Relaxed structures: P21/m HfSe3(10-1) on Pm-3m BaSnO3(110)

2 cells of HfSe3(10-1) on 3 of BaSnO3(110), with [010] along [1-11]; the film is strained by −1.8% and −4.1% in the plane and +1.2% along its normal. The learned potential PET-MAD placed the film on the substrate, for up to three pairs of terminations. DFT then relaxed up to 6 Å on each side of the interface, with the rest of the substrate held and the rest of the film rigid, and the same atoms of each slab alone.

The interface (21 Ba, 20 Hf, 63 O, 60 Se and 21 Sn atoms), relaxed in r2SCAN+rVV10:
185
Lattice="4.1233 5.8312 0 -8.2465 5.8312 0 0 0 57.6" pbc="T T F"
O -6.184 4.471 6.597
O -2.061 4.47 6.597
O 2.063 4.471 6.597
Ba -4.122 5.684 7.605
Ba 0.001 5.684 7.605
Ba -4.122 11.515 7.605
O 0.001 2.621 7.749
O -4.122 8.452 7.749
O 0.001 8.452 7.749
Sn -2.06 2.974 7.846
Sn 2.063 2.974 7.846
Sn -2.06 8.805 7.846
O -6.185 7.136 9.044
O -2.061 7.136 9.044
O 2.062 7.136 9.044
O -2.065 4.23 9.417
O 2.058 4.23 9.417
O -2.065 10.061 9.417
O -0.001 0.017 10.676
Ba -0.002 2.889 10.727
Sn -6.185 5.826 10.68
O -4.124 5.848 10.676
Sn -2.062 5.826 10.68
O -0.001 5.848 10.676
Sn 2.061 5.826 10.68
Ba -4.126 8.72 10.727
Ba -0.003 8.72 10.727
O -2.062 1.458 12.149
O -6.185 4.373 12.149
O -2.062 4.373 12.149
O 2.062 4.373 12.149
O -6.185 7.289 12.149
O -2.062 7.289 12.149
Ba 0 0 13.607
O -4.123 2.916 13.607
Sn -2.062 2.916 13.607
O 0 2.916 13.607
Sn 2.062 2.916 13.607
Ba -4.123 5.831 13.607
Ba 0 5.831 13.607
O -4.123 8.747 13.607
Sn -2.062 8.747 13.607
O -2.062 1.458 15.065
O -6.185 4.373 15.065
O -2.062 4.373 15.065
O 2.062 4.373 15.065
O -6.185 7.289 15.065
O -2.062 7.289 15.065
O 0 0 16.522
Ba -4.123 2.916 16.522
Ba 0 2.916 16.522
Sn -6.185 5.831 16.522
O -4.123 5.831 16.522
Sn -2.062 5.831 16.522
O 0 5.831 16.522
Sn 2.062 5.831 16.522
Ba -4.123 8.747 16.522
O -2.062 1.458 17.98
O -6.185 4.373 17.98
O -2.062 4.373 17.98
O 2.062 4.373 17.98
O -6.185 7.289 17.98
O -2.062 7.289 17.98
Ba 0 0 19.438
O -4.123 2.916 19.438
Sn -2.062 2.916 19.438
O 0 2.916 19.438
Sn 2.062 2.916 19.438
Ba -4.123 5.831 19.438
Ba 0 5.831 19.438
O -4.123 8.747 19.438
Sn -2.062 8.747 19.438
O -2.062 1.458 20.896
O -6.185 4.373 20.896
O -2.062 4.373 20.896
O 2.062 4.373 20.896
O -6.185 7.289 20.896
O -2.062 7.289 20.896
Ba 0.009 2.891 22.341
Sn -2.072 5.838 22.349
O -4.121 5.857 22.34
Ba 0 8.74 22.309
O -0.003 0.016 22.354
Sn -6.177 5.836 22.359
O -0.005 5.846 22.361
Sn 2.06 5.816 22.366
Ba -4.14 8.729 22.358
O -2.069 10.082 23.607
O -2.071 4.29 23.654
O 2.049 4.291 23.76
O 2.056 7.178 23.928
O -6.157 7.182 23.962
O -2.093 7.2 23.958
O -0.031 2.682 25.187
Sn -2.07 2.965 25.172
O 0.015 8.501 25.206
Sn -2.033 8.845 25.188
Sn 2.038 2.93 25.319
Ba -0.035 5.754 25.282
O -4.115 8.654 25.264
Ba -4.11 11.57 25.305
Ba -4.073 5.833 25.453
O -2.025 4.462 26.427
O -6.051 4.56 26.353
O 1.839 4.51 26.558
Se -6.169 7.665 27.936
Se 1.243 7.118 28.134
Se -4.003 10.739 28.33
Se -2.779 7.551 28.409
Se -1.038 4.098 28.459
Se -4.776 4.451 28.517
Hf 1.719 4.431 28.649
Hf -0.309 1.546 29.141
Hf -4.56 6.62 30.236
Hf -2.477 9.562 30.288
Se 1.628 6.572 30.416
Se -1.883 6.95 30.522
Se -0.043 3.623 30.651
Se -3.95 4.105 30.744
Se -5.006 9.134 31.005
Se -7.059 6.244 31.121
Se -4.376 6.529 33.122
Se -2.315 9.444 33.122
Se 0.791 2.858 33.446
Se 2.853 5.773 33.446
Se -2.976 3.318 33.49
Se -0.914 6.234 33.49
Hf -6.895 6.132 33.933
Hf -4.833 9.047 33.933
Hf -2.815 5.412 35.222
Hf -0.753 8.327 35.222
Se 1.512 2.391 35.661
Se -2.249 2.857 35.71
Se 3.574 5.307 35.661
Se -0.188 5.773 35.71
Se -5.332 5.016 36.031
Se -3.27 7.932 36.031
Se -2.64 5.3 38.1
Se -0.578 8.216 38.1
Se -5.718 7.461 38.425
Se -3.657 10.377 38.425
Se -1.239 2.09 38.469
Se 0.822 5.006 38.469
Hf -5.158 4.904 38.912
Hf -3.097 7.819 38.912
Hf -1.078 4.183 40.201
Hf 0.984 7.099 40.201
Se -4.997 6.994 40.64
Se -2.936 9.91 40.64
Se -0.513 1.629 40.689
Se 1.549 4.545 40.689
Se -3.595 3.788 41.01
Se -1.534 6.704 41.01
Se -0.903 4.072 43.079
Se 1.159 6.988 43.079
Se 0.498 0.862 43.447
Se 2.559 3.777 43.447
Se -3.982 6.233 43.404
Se -1.92 9.148 43.404
Hf -3.421 3.676 43.89
Hf -1.36 6.591 43.89
Hf 0.659 2.955 45.18
Hf 2.721 5.871 45.18
Se -3.261 5.766 45.619
Se -1.199 8.682 45.619
Se -7.022 6.232 45.668
Se -4.961 9.148 45.668
Se -1.858 2.56 45.989
Se 0.203 5.476 45.989
Se 0.809 2.856 48.012
Se 2.87 5.772 48.012
Se -2.26 5.022 48.472
Se -5.949 5.446 48.542
Se -0.198 7.938 48.472
Se -3.887 8.361 48.542
Hf -1.687 2.436 48.914
Hf 0.374 5.351 48.914
Hf -6.009 7.682 50.071
Hf -3.948 10.598 50.071
Se -1.499 4.495 50.648
Se 0.563 7.411 50.648
Se -5.479 5.124 50.848
Se -3.418 8.04 50.848
Se -0.145 1.348 51.064
Se 1.917 4.263 51.064

The strained slab of P21/m HfSe3(10-1) alone (20 Hf and 60 Se atoms), relaxed in r2SCAN+rVV10:
80
Lattice="4.1233 5.8312 0 -8.2465 5.8312 0 0 0 38.4" pbc="T T F"
Se -6.125 7.705 7.675
Se -4.063 10.621 7.674
Se -0.795 3.934 7.882
Se 1.267 6.85 7.883
Se -4.79 4.573 8.107
Se -2.729 7.489 8.107
Hf -0.262 1.372 8.672
Hf 1.8 4.287 8.672
Hf -4.594 6.623 9.844
Hf -2.533 9.539 9.845
Se -0.335 3.613 10.184
Se 1.726 6.529 10.184
Se -4.014 4.029 10.27
Se -1.952 6.945 10.27
Se -7.089 6.201 10.739
Se -5.028 9.116 10.739
Se -4.412 6.492 12.764
Se -2.35 9.408 12.764
Se 0.756 2.821 13.089
Se -3.011 3.282 13.133
Se 2.818 5.737 13.089
Se -0.95 6.197 13.133
Hf -6.93 6.095 13.575
Hf -4.869 9.011 13.575
Hf -2.85 5.375 14.864
Hf -0.788 8.291 14.864
Se 1.477 2.355 15.304
Se 3.539 5.27 15.304
Se -2.285 2.821 15.353
Se -0.223 5.736 15.353
Se -5.367 4.98 15.674
Se -3.306 7.896 15.674
Se -2.675 5.264 17.743
Se -0.613 8.18 17.743
Se -1.274 2.054 18.111
Se 0.787 4.969 18.111
Se -5.754 7.424 18.068
Se -3.692 10.34 18.068
Hf -5.194 4.867 18.554
Hf -3.132 7.783 18.554
Hf -1.113 4.147 19.843
Hf 0.948 7.062 19.843
Se -0.548 1.593 20.331
Se 1.514 4.508 20.331
Se -5.033 6.958 20.283
Se -2.971 9.873 20.283
Se -3.631 3.752 20.653
Se -1.569 6.668 20.653
Se -0.938 4.036 22.722
Se 1.124 6.951 22.722
Se -4.017 6.196 23.047
Se -1.955 9.112 23.047
Se 0.462 0.825 23.09
Se 2.524 3.741 23.09
Hf -3.457 3.639 23.533
Hf -1.395 6.555 23.533
Hf 0.624 2.919 24.822
Hf 2.685 5.834 24.822
Se -3.296 5.73 25.262
Se -7.058 6.196 25.31
Se -1.234 8.645 25.262
Se -4.996 9.111 25.31
Se -1.894 2.524 25.632
Se 0.168 5.439 25.632
Se 0.773 2.82 27.654
Se 2.835 5.735 27.654
Se -2.295 4.986 28.114
Se -0.233 7.901 28.114
Se -5.984 5.409 28.185
Se -3.923 8.325 28.185
Hf -1.723 2.399 28.557
Hf 0.339 5.315 28.557
Hf -6.045 7.646 29.714
Hf -3.983 10.561 29.714
Se -1.534 4.459 30.291
Se 0.527 7.374 30.291
Se -5.514 5.087 30.49
Se -3.453 8.003 30.49
Se -0.18 1.311 30.707
Se 1.881 4.227 30.707
